Relaxed structures: CaI2 on ZrS2

In the stack, the two sheets are strained by up to about 3% to share a cell.

The stack (Ca9I18S26Zr13), relaxed in r2SCAN+rVV10:
66
Lattice="13.3537 0 0 -6.6768 11.5646 0 0 0 23.9961" pbc="T T F"
S 7.701 0.296 7.013
S 4.111 1.187 7.011
S 0.516 2.078 7.009
S 10.27 2.968 7.008
S 6.676 3.855 7.014
S 3.082 4.746 7.015
S -0.511 5.638 7.012
S 9.246 6.524 7.015
S 5.65 7.41 7.011
S 2.05 8.303 7.012
S -1.54 9.19 7.013
S -5.134 10.079 7.01
S 4.62 10.971 7.008
Zr 0 -0.001 8.433
Zr 9.758 0.89 8.437
Zr 6.162 1.78 8.444
Zr 2.568 2.669 8.441
Zr -1.027 3.56 8.437
Zr 8.732 4.447 8.443
Zr 5.137 5.338 8.445
Zr 1.541 6.229 8.444
Zr -2.053 7.116 8.446
Zr 7.704 8.005 8.442
Zr 4.108 8.895 8.438
Zr 0.512 9.785 8.445
Zr -3.081 10.674 8.442
S 2.052 0.588 9.862
S 11.816 1.483 9.851
S 8.221 2.377 9.871
S 4.624 3.259 9.878
S 1.028 4.148 9.867
S -2.564 5.04 9.873
S 7.188 5.93 9.877
S 3.593 6.821 9.876
S 0.001 7.71 9.881
S -3.597 8.599 9.874
S 6.158 9.491 9.86
S 2.568 10.382 9.864
S -1.027 11.269 9.879
I 2.539 1.463 13.443
I 6.984 1.452 13.432
I 0.305 5.315 13.434
I 4.763 5.31 13.429
I 9.209 5.311 13.431
I -1.912 9.166 13.428
I 2.535 9.156 13.437
I 6.996 9.163 13.445
I 11.433 1.454 13.454
Ca 0.311 0.169 15.226
Ca 4.763 0.169 15.222
Ca 9.21 0.168 15.224
Ca -1.917 4.028 15.223
Ca 2.536 4.028 15.222
Ca 6.987 4.025 15.221
Ca -4.139 7.878 15.222
Ca 0.309 7.88 15.222
Ca 4.761 7.878 15.223
I 0.31 2.74 17.008
I 4.761 2.74 17.008
I 9.212 2.74 17.008
I -1.916 6.595 17.008
I 2.536 6.595 17.008
I 6.987 6.595 17.009
I -4.141 10.45 17.008
I 0.31 10.449 17.008
I 4.761 10.449 17.008
